Relaxed structures: I41/a SrWO4(101) on R3m InSe(0001)

2 cells of SrWO4(101) on 5 of InSe(0001), with [11-1] along [10-10]; the film is strained by +3.0% and −3.4% in the plane and +0.5% along its normal. The learned potential PET-MAD placed the film on the substrate, for up to three pairs of terminations. DFT then relaxed up to 6 Å on each side of the interface, with the rest of the substrate held and the rest of the film rigid, and the same atoms of each slab alone.

The strained slab of I41/a SrWO4(101) alone (64 O, 16 Sr and 16 W atoms), relaxed in r2SCAN+rVV10:
96
Lattice="0 6.9663 0 -10.055 -3.4832 0 0 0 32" pbc="T T F"
O -6.985 -0.745 6.7
O -1.958 4.48 6.7
Sr -2.739 -0.17 6.99
Sr -7.766 1.572 6.99
O -1.255 1.764 7.204
O -6.282 3.506 7.203
O -4.138 1.74 7.628
O -9.166 3.482 7.628
W -6.292 -1.836 7.91
W -1.264 3.389 7.91
O -4.601 -1.269 8.182
O -9.629 0.472 8.182
O -6.55 1.042 9.006
O -1.522 6.267 9.006
W -4.925 1.774 9.207
W -9.952 3.516 9.206
O -7.246 -1.824 9.431
O -2.218 3.401 9.431
O -0.068 1.657 9.94
O -5.095 3.398 9.94
O -3.91 0.81 10.312
O -8.937 2.552 10.312
Sr -8.469 0.097 10.465
Sr -3.442 5.321 10.465
Sr -1.981 1.965 11.649
Sr -7.008 3.707 11.648
O -1.48 -0.477 11.817
O -6.507 1.264 11.817
O -5.375 -1.317 12.174
O -0.347 3.908 12.174
O -8.255 -1.265 12.567
O -3.228 3.959 12.567
W -5.518 0.295 12.933
W -0.491 5.52 12.933
O -3.907 1.017 13.199
O -8.934 2.758 13.199
O -0.666 1.423 13.867
O -5.693 3.164 13.867
W -9.111 -1.335 14.133
W -4.084 3.89 14.133
O -6.376 0.227 14.5
O -1.348 5.452 14.5
O -4.23 -1.464 14.892
O -9.258 0.278 14.892
O -8.142 -2.301 15.274
O -3.114 2.923 15.274
Sr -2.586 0.49 15.391
Sr -7.613 2.232 15.391
Sr -6.148 -1.167 16.622
Sr -1.121 4.058 16.622
O -0.585 1.625 16.731
O -5.612 3.366 16.731
O -4.508 0.785 17.118
O -9.535 2.527 17.118
O -7.388 0.837 17.51
O -2.361 6.062 17.51
W -9.679 -2.827 17.877
W -4.651 2.398 17.877
O -8.068 -2.106 18.142
O -3.04 3.119 18.142
O -9.854 0.042 18.811
O -4.826 5.266 18.811
W -3.217 -0.974 19.077
W -8.244 0.768 19.077
O -0.481 0.588 19.443
O -5.509 2.33 19.443
O -3.363 0.639 19.835
O -8.39 2.38 19.835
O -7.275 -0.199 20.217
O -2.247 5.026 20.217
Sr -1.719 2.593 20.334
Sr -6.746 4.334 20.334
Sr -5.288 0.981 21.563
Sr -0.261 6.206 21.563
O -4.835 -1.477 21.689
O -9.863 0.264 21.689
O -8.667 -2.316 22.045
O -3.639 2.909 22.045
O -1.492 1.164 22.584
O -6.519 2.905 22.584
W -8.836 -0.698 22.785
W -3.808 4.526 22.785
O -7.211 0.029 22.998
O -2.183 5.253 22.998
O -4.13 0.603 23.83
O -9.158 2.344 23.83
W -2.438 1.164 24.113
W -7.465 2.905 24.113
O -9.615 -0.67 24.366
O -4.588 4.555 24.366
O -7.475 -2.44 24.825
O -2.447 2.785 24.825
Sr -5.993 -0.504 25.011
Sr -0.965 4.721 25.011
O -1.754 0.06 25.318
O -6.782 1.802 25.318
